Relaxed structures: P63/mmc Tm(10-10) on Fm-3m KF(100)

3 cells of Tm(10-10) on 4 of KF(100), with [0001] along [001]; the film is strained by −0.9% and −3.9% in the plane and +1.5% along its normal. The learned potential PET-MAD placed the film on the substrate, for up to three pairs of terminations. DFT then relaxed up to 6 Å on each side of the interface, with the rest of the substrate held and the rest of the film rigid, and the same atoms of each slab alone.

The interface (F28K28Tm24), relaxed in r2SCAN+rVV10:
80
Lattice="3.7311 3.7311 0 -7.4622 7.4622 0 0 0 43.2" pbc="T T F"
K 0 0 6.761
F 1.865 1.864 6.784
K -3.731 3.731 6.761
K 0 3.731 6.761
F -1.866 5.595 6.784
F 1.865 5.595 6.784
K -3.731 7.462 6.761
F -1.866 9.326 6.784
F 0.004 0.005 9.395
K -1.857 1.873 9.408
F -3.728 3.736 9.395
F 0.004 3.736 9.395
K -5.588 5.604 9.408
K -1.857 5.604 9.408
F -3.728 7.468 9.395
K -5.588 9.335 9.408
K 0 0 12.051
F -1.866 1.866 12.051
F 1.866 1.866 12.051
K -3.731 3.731 12.051
K 0 3.731 12.051
F -5.597 5.597 12.051
F -1.866 5.597 12.051
K -3.731 7.462 12.051
F 0 0 14.69
K -1.866 1.866 14.69
K 1.866 1.866 14.69
F -3.731 3.731 14.69
F 0 3.731 14.69
K -5.597 5.597 14.69
K -1.866 5.597 14.69
F -3.731 7.462 14.69
K 0 0 17.328
F -1.866 1.866 17.328
F 1.866 1.866 17.328
K -3.731 3.731 17.328
K 0 3.731 17.328
F -5.597 5.597 17.328
F -1.866 5.597 17.328
K -3.731 7.462 17.328
K -5.606 9.288 19.829
F -3.756 11.163 19.895
K 1.848 5.556 20
K -1.761 5.694 19.983
F -3.705 7.379 20.016
K -1.89 9.298 20.02
F -0.067 3.735 20.052
F -3.616 3.822 20.106
F -5.643 9.192 22.212
K 3.648 3.652 22.504
K -3.053 4.191 22.904
K 0.057 3.313 22.978
K -4.075 7.396 23.018
F 1.825 5.144 23.432
F -1.21 6.351 23.448
F -2.415 9.312 23.502
Tm 1.921 4.615 25.618
Tm -0.848 6.716 25.609
Tm -2.957 9.464 25.638
Tm 1.332 1.43 26.816
Tm -1.288 3.785 26.939
Tm -3.77 6.259 26.953
Tm 3.159 3.254 28.68
Tm 0.595 5.668 28.711
Tm -1.885 8.144 28.719
Tm 0.019 2.582 29.832
Tm -4.972 7.57 29.832
Tm -2.5 5.049 29.866
Tm 1.868 4.444 31.858
Tm -0.619 6.931 31.858
Tm -3.106 9.419 31.858
Tm 1.246 1.334 33.001
Tm -1.241 3.821 33.001
Tm -3.729 6.309 33.001
Tm 3.11 3.201 34.967
Tm 0.623 5.688 34.967
Tm -1.865 8.176 34.967
Tm 0.006 2.578 36.178
Tm -2.482 5.066 36.178
Tm -4.969 7.553 36.178

The strained slab of P63/mmc Tm(10-10) alone (Tm24), relaxed in r2SCAN+rVV10:
24
Lattice="3.7311 3.7311 0 -7.4622 7.4622 0 0 0 24" pbc="T T F"
Tm 1.878 4.425 6.92
Tm -0.609 6.912 6.919
Tm -3.096 9.4 6.92
Tm 1.256 1.316 8.085
Tm -1.231 3.803 8.085
Tm -3.718 6.291 8.085
Tm 3.122 3.181 9.882
Tm 0.634 5.669 9.882
Tm -1.853 8.156 9.882
Tm 0.013 2.559 11.034
Tm -2.475 5.047 11.034
Tm -4.962 7.534 11.034
Tm 1.875 4.428 13.083
Tm -0.612 6.916 13.083
Tm -3.099 9.403 13.083
Tm 1.253 1.318 14.225
Tm -1.234 3.806 14.225
Tm -3.721 6.293 14.225
Tm 3.117 3.185 16.191
Tm 0.63 5.672 16.191
Tm -1.857 8.16 16.191
Tm 0.013 2.563 17.402
Tm -2.475 5.05 17.402
Tm -4.962 7.537 17.402
